Relaxed point defects in MgZn4Te5 (P3m1)

Each is one defect in a periodic cell, named by the atoms that it adds and removes. Nearby atoms may have rearranged, and its site needn't be the most stable one. Unless it was free, the lattice is the bulk crystal's, which may come from another functional.

Au in place of one Mg atom (AuMg7Te40Zn32, charge +1), loosely relaxed in r2SCAN+rVV10:
80
Lattice="8.6608 0 0 4.3304 7.5005 0 0 0 35.871" pbc="T T T"
Mg 4.319 0.084 0.01
Au 8.599 0.085 0.055
Mg 2.191 3.753 0.054
Te 2.177 3.715 2.803
Te 6.503 3.72 2.761
Te 8.667 7.472 2.771
Te 12.963 7.496 2.751
Zn 4.358 2.448 3.674
Zn 8.685 2.446 3.684
Zn 6.512 6.191 3.654
Zn 10.855 6.188 3.687
Te 4.315 2.545 6.292
Te 8.64 2.547 6.3
Te 6.465 6.3 6.269
Te 10.806 6.294 6.3
Mg 4.306 0.046 7.375
Mg 8.64 0.048 7.389
Mg 6.476 3.8 7.378
Mg 10.812 3.79 7.38
Te 2.182 3.721 10.162
Te 6.512 3.723 10.16
Te 4.347 7.472 10.165
Te 8.675 7.471 10.158
Zn 4.358 2.45 11.046
Zn 8.688 2.453 11.048
Zn 10.852 6.2 11.048
Zn 6.523 6.201 11.05
Te 4.317 2.533 13.688
Te 8.647 2.535 13.689
Te 6.483 6.284 13.69
Te 10.812 6.285 13.688
Zn 4.306 0.055 14.566
Zn 8.636 0.055 14.564
Zn 6.471 3.805 14.565
Zn 10.802 3.805 14.564
Te 2.172 3.726 17.209
Te 6.503 3.725 17.21
Te 4.338 7.476 17.209
Te 8.669 7.476 17.21
Zn 4.35 2.454 18.085
Zn 8.681 2.453 18.085
Zn 6.516 6.203 18.084
Zn 10.846 6.203 18.084
Te 4.317 2.522 20.729
Te 8.649 2.522 20.73
Te 6.482 6.272 20.728
Te 10.813 6.272 20.729
Zn 4.305 0.043 21.596
Zn 8.636 0.043 21.597
Zn 6.47 3.793 21.596
Zn 10.801 3.793 21.599
Te 2.175 3.725 24.246
Te 6.503 3.728 24.244
Te 4.338 7.476 24.244
Te 8.666 7.476 24.244
Zn 4.354 2.453 25.111
Zn 8.679 2.455 25.106
Zn 6.513 6.206 25.115
Zn 10.843 6.207 25.105
Te 4.315 2.519 27.762
Te 8.644 2.523 27.754
Te 6.481 6.273 27.767
Te 10.812 6.278 27.754
Zn 4.306 0.039 28.633
Zn 8.633 0.045 28.624
Zn 6.47 3.79 28.624
Zn 10.799 3.796 28.603
Te 2.202 3.704 31.245
Te 6.529 3.706 31.276
Te 4.344 7.476 31.275
Te 8.698 7.45 31.285
Zn 4.369 2.438 32.116
Zn 6.52 6.192 32.115
Zn 8.722 2.454 32.159
Zn 10.878 6.159 32.159
Te 4.343 2.548 34.748
Te 6.411 6.346 34.736
Te 8.71 2.561 34.776
Te 10.841 6.22 34.787
Mg 6.486 3.803 35.866

Au in place of one Mg atom (AuMg7Te40Zn32, charge -1), loosely relaxed in r2SCAN+rVV10:
80
Lattice="8.6608 0 0 4.3304 7.5005 0 0 0 35.871" pbc="T T T"
Mg 10.819 3.788 0.026
Mg 4.313 0.036 0.051
Mg 8.646 0.042 0.065
Mg 6.483 3.799 0.05
Te 2.195 3.702 2.772
Te 6.513 3.73 2.801
Te 8.675 7.449 2.803
Te 4.35 7.461 2.811
Zn 4.364 2.437 3.696
Zn 8.692 2.446 3.707
Zn 10.859 6.176 3.715
Zn 6.535 6.188 3.807
Te 4.39 2.465 6.313
Te 8.703 2.64 6.291
Te 10.777 6.168 6.303
Te 6.29 6.389 6.359
Mg 6.523 3.869 7.29
Mg 8.601 7.415 7.288
Mg 2.248 3.712 7.391
Au 8.266 0.278 7.463
Te 8.637 0.005 10.143
Te 6.496 3.749 10.127
Te 8.656 7.48 10.124
Te 10.817 3.743 10.187
Zn 4.346 2.462 10.968
Zn 8.65 2.453 11.011
Zn 6.471 6.242 10.962
Zn 10.847 6.249 11.005
Te 4.313 2.532 13.663
Te 8.636 2.539 13.691
Te 6.47 6.287 13.66
Te 10.799 6.287 13.689
Zn 4.293 0.052 14.523
Zn 8.631 0.051 14.522
Zn 6.462 3.808 14.522
Zn 10.802 3.799 14.519
Te 2.169 3.73 17.198
Te 6.495 3.738 17.201
Te 4.333 7.482 17.201
Te 8.66 7.484 17.201
Zn 4.341 2.464 18.065
Zn 8.67 2.465 18.058
Zn 6.504 6.216 18.068
Zn 10.835 6.213 18.058
Te 4.316 2.516 20.73
Te 8.647 2.517 20.726
Te 6.481 6.267 20.731
Te 10.811 6.267 20.726
Zn 4.307 0.033 21.597
Zn 8.635 0.035 21.595
Zn 6.472 3.784 21.597
Zn 10.802 3.785 21.595
Te 2.17 3.729 24.248
Te 6.5 3.728 24.249
Te 4.335 7.48 24.248
Te 8.666 7.479 24.249
Zn 4.343 2.46 25.128
Zn 8.675 2.46 25.128
Zn 6.508 6.21 25.127
Zn 10.84 6.21 25.128
Te 4.317 2.524 27.77
Te 8.648 2.523 27.77
Te 6.482 6.274 27.769
Te 10.814 6.273 27.77
Zn 4.307 0.041 28.66
Zn 8.637 0.042 28.663
Zn 6.473 3.793 28.661
Zn 10.803 3.792 28.665
Te 2.178 3.725 31.296
Te 6.51 3.728 31.291
Te 4.344 7.476 31.293
Te 8.674 7.476 31.291
Zn 4.356 2.455 32.184
Zn 8.682 2.455 32.19
Zn 6.518 6.207 32.186
Zn 10.849 6.207 32.188
Te 4.325 2.538 34.796
Te 8.64 2.54 34.801
Te 6.475 6.297 34.798
Te 10.812 6.298 34.8

Au in place of one Mg atom (AuMg7Te40Zn32, atomic moments summing to 0.7 μB), loosely relaxed in r2SCAN+rVV10:
80
Lattice="8.6608 0 0 4.3304 7.5005 0 0 0 35.871" pbc="T T T"
Mg 4.329 0 0.003
Mg 2.266 3.722 0.071
Te 4.335 7.49 2.716
Te 2.179 3.724 2.817
Te 6.51 3.718 2.759
Te 8.672 7.465 2.771
Zn 4.36 2.449 3.644
Zn 6.487 6.207 3.619
Zn 10.881 6.225 3.647
Zn 8.678 2.426 3.656
Te 4.319 2.525 6.281
Te 8.642 2.542 6.288
Te 6.463 6.287 6.26
Te 10.814 6.294 6.283
Mg 10.82 3.787 7.349
Mg 4.305 0.02 7.35
Mg 8.648 0.041 7.365
Mg 6.477 3.79 7.355
Te 2.177 3.727 10.144
Te 6.506 3.728 10.148
Te 8.669 7.475 10.145
Te 4.342 7.477 10.155
Zn 4.35 2.457 11.031
Zn 8.681 2.46 11.032
Zn 6.516 6.207 11.038
Zn 10.844 6.207 11.032
Te 4.316 2.531 13.676
Te 8.648 2.533 13.677
Te 6.482 6.282 13.68
Te 10.812 6.282 13.677
Zn 8.637 0.051 14.549
Zn 4.308 0.05 14.551
Zn 6.472 3.799 14.551
Zn 10.804 3.801 14.551
Te 2.168 3.735 17.2
Te 6.498 3.734 17.2
Te 4.333 7.485 17.199
Te 8.664 7.485 17.2
Zn 4.341 2.465 18.078
Zn 8.672 2.466 18.077
Zn 6.506 6.216 18.076
Zn 10.837 6.215 18.077
Te 4.315 2.52 20.725
Te 8.646 2.523 20.725
Te 6.479 6.272 20.723
Te 10.811 6.271 20.725
Zn 4.305 0.038 21.596
Zn 8.635 0.04 21.596
Zn 6.47 3.79 21.596
Zn 10.801 3.789 21.598
Te 2.17 3.731 24.246
Te 6.498 3.733 24.243
Te 4.333 7.484 24.242
Te 8.662 7.48 24.243
Zn 4.345 2.459 25.117
Zn 8.67 2.464 25.113
Zn 6.504 6.214 25.117
Zn 10.837 6.214 25.111
Te 4.329 2.503 27.764
Te 8.648 2.522 27.759
Te 6.478 6.27 27.765
Te 10.82 6.273 27.757
Zn 4.31 0.019 28.64
Zn 8.64 0.043 28.643
Zn 6.475 3.788 28.635
Zn 10.815 3.784 28.604
Te 2.214 3.702 31.239
Te 6.523 3.722 31.281
Te 8.685 7.435 31.285
Te 4.337 7.485 31.289
Zn 4.373 2.426 32.111
Zn 8.718 2.474 32.148
Zn 6.497 6.207 32.152
Zn 10.867 6.161 32.152
Te 4.367 2.474 34.751
Te 8.747 2.646 34.759
Te 10.851 6.176 34.779
Te 6.377 6.328 34.78
Au 8.509 0.188 35.839
Mg 6.489 3.77 35.854
